Relaxed surfaces of FeAu (P4/mmm)

Miller indices refer to the conventional cell with roughly a = 2.7 Å, c = 3.9 Å. A slab's termination, or an adsorbate's site, needn't be the most stable one. Unless it was free, the lattice is the bulk crystal's, which may come from another functional.

A (101) slab (4 Au and 4 Fe atoms, net moment 12.9 μB), relaxed in r2SCAN with the first 4 atoms held:
8
Lattice="2.7798 0 0 0 4.7883 0 0 0 21.0101" pbc="T T F"
Au 1.39 0.78 9.373
Fe 0 3.175 9.373
Fe 0 1.561 11.637
Au 1.39 3.955 11.637
Au 1.39 2.377 7.044
Fe 0 4.669 7.247
Fe 0 0.066 13.763
Au 1.39 2.358 13.966

A (101) slab (4 Au and 4 Fe atoms, net moment 12.9 μB), relaxed in r2SCAN with the first 4 atoms held:
8
Lattice="2.7798 0 0 0 4.7883 0 0 0 21.0101" pbc="T T F"
Au 1.39 2.377 5.794
Fe 0 4.669 5.997
Au 1.39 0.78 8.123
Fe 0 3.175 8.123
Au 1.39 3.847 10.362
Fe 0 1.461 10.469
Fe 0 4.744 12.526
Au 1.39 2.268 12.744

A (101) slab with O added as an adsorbate (16 Au, 16 Fe and 1 O atoms, net moment 51.4 μB), relaxed in r2SCAN with the first 16 atoms held:
33
Lattice="5.5595 4.7883 0 -5.5595 4.7883 0 0 0 21.0101" pbc="T T F"
Au -1.39 2.377 5.794
Au 1.39 2.377 5.794
Au -1.39 7.166 5.794
Au 1.39 7.166 5.794
Fe -2.78 4.669 5.997
Fe 0 4.669 5.997
Fe 2.78 4.669 5.997
Fe 0 9.457 5.997
Fe -2.78 3.175 8.123
Fe 0 3.175 8.123
Fe 2.78 3.175 8.123
Au -4.17 5.569 8.123
Au -1.39 5.569 8.123
Au 1.39 5.569 8.123
Au 4.17 5.569 8.123
Fe 0 7.963 8.123
Au 1.39 3.839 10.338
Au -1.396 3.87 10.348
Au 4.176 3.87 10.348
Au -4.17 3.856 10.406
Fe -0.002 1.471 10.471
Fe -2.778 6.259 10.471
Fe 0.004 6.262 10.463
Fe 2.776 6.262 10.463
Fe -0.036 4.698 12.511
Fe 2.816 4.698 12.511
Fe -2.695 4.69 12.564
Fe -0.085 9.478 12.564
Au -1.385 2.26 12.71
Au -1.394 7.048 12.71
Au 1.39 2.418 12.827
Au 1.39 6.88 12.806
O -4.17 4.595 13.653

A (101) slab (16 Au and 16 Fe atoms, net moment 51.2 μB), relaxed in r2SCAN with the first 16 atoms held:
32
Lattice="5.5595 4.7883 0 -5.5595 4.7883 0 0 0 21.0101" pbc="T T F"
Au -1.39 2.377 5.794
Au 1.39 2.377 5.794
Au -1.39 7.166 5.794
Au 1.39 7.166 5.794
Fe -2.78 4.669 5.997
Fe 0 4.669 5.997
Fe 2.78 4.669 5.997
Fe 0 9.457 5.997
Fe -2.78 3.175 8.123
Fe 0 3.175 8.123
Fe 2.78 3.175 8.123
Au -4.17 5.569 8.123
Au -1.39 5.569 8.123
Au 1.39 5.569 8.123
Au 4.17 5.569 8.123
Fe 0 7.963 8.123
Au -4.17 3.858 10.367
Au -1.389 3.855 10.36
Au 1.39 3.857 10.365
Au 4.169 3.855 10.36
Fe -0.009 1.468 10.467
Fe -2.771 6.257 10.467
Fe -0.007 6.256 10.467
Fe 2.787 6.256 10.467
Fe -2.773 4.746 12.527
Fe -0.002 4.746 12.527
Fe 2.782 4.746 12.527
Fe -0.007 9.534 12.527
Au -1.39 2.276 12.747
Au 1.39 2.265 12.739
Au -1.39 7.064 12.747
Au 1.39 7.056 12.737
